Relaxed surfaces of ZrSiO4 (I41/amd)

Miller indices refer to the conventional cell with roughly a = 6.6 Å, c = 6.0 Å. A slab's termination, or an adsorbate's site, needn't be the most stable one. Unless it was free, the lattice is the bulk crystal's, which may come from another functional.

A (100) slab (24 O, 6 Si and 6 Zr atoms), relaxed in r2SCAN:
36
Lattice="5.9887 0 0 0 6.6236 0 0 0 24.0614" pbc="T T F"
O 0.495 1.656 7.556
O 5.494 4.968 7.556
O 4.13 0.467 8.592
Si 5.268 1.656 8.611
O 4.13 2.845 8.592
O 1.859 3.778 8.592
Si 0.721 4.968 8.611
O 1.859 6.157 8.592
Zr 2.178 1.656 8.768
Zr 3.811 4.968 8.768
O 0.251 1.656 9.959
O 5.737 4.968 9.959
O 2.639 1.656 10.814
O 3.35 4.968 10.814
O 4.789 0.431 12.031
Zr 0.705 1.656 12.031
Si 3.724 1.656 12.031
O 4.789 2.881 12.031
O 1.2 3.742 12.031
Si 2.265 4.968 12.031
Zr 5.283 4.968 12.031
O 1.2 6.193 12.031
O 2.639 1.656 13.248
O 3.35 4.968 13.248
O 0.251 1.656 14.103
O 5.737 4.968 14.103
Zr 2.178 1.656 15.293
Zr 3.811 4.968 15.293
O 4.13 0.467 15.469
Si 5.268 1.656 15.451
O 4.13 2.845 15.469
O 1.859 3.778 15.469
Si 0.721 4.968 15.451
O 1.859 6.157 15.469
O 0.495 1.656 16.505
O 5.494 4.968 16.505

A (100) slab with H2O added as an adsorbate (2 H, 25 O, 6 Si and 6 Zr atoms), relaxed in r2SCAN with the first 22 atoms held:
39
Lattice="5.9887 0 0 0 6.6236 0 0 0 24.0614" pbc="T T F"
O 0.495 1.656 6.306
O 5.494 4.968 6.306
O 4.13 0.467 7.342
O 4.13 2.845 7.342
O 1.859 3.778 7.342
O 1.859 6.157 7.342
Si 5.268 1.656 7.361
Si 0.721 4.968 7.361
Zr 2.178 1.656 7.518
Zr 3.811 4.968 7.518
O 0.251 1.656 8.709
O 5.737 4.968 8.709
O 2.639 1.656 9.564
O 3.35 4.968 9.564
O 4.789 0.431 10.781
Zr 0.705 1.656 10.781
Si 3.724 1.656 10.781
O 4.789 2.881 10.781
O 1.2 3.742 10.781
Si 2.265 4.968 10.781
Zr 5.283 4.968 10.781
O 1.2 6.193 10.781
O 2.641 1.652 11.998
O 3.344 4.971 11.997
O 0.273 1.646 12.86
O 5.731 4.977 12.86
Zr 3.783 4.963 14.026
Zr 2.174 1.663 14.074
O 4.12 2.861 14.109
O 4.112 0.458 14.159
Si 5.231 1.658 14.151
O 1.827 3.777 14.239
Si 0.693 4.97 14.216
O 1.833 6.157 14.267
O 0.37 1.66 15.288
O 5.459 4.968 15.27
O 2.619 1.688 16.355
H 1.68 1.531 16.58
H 3.172 1.005 16.742
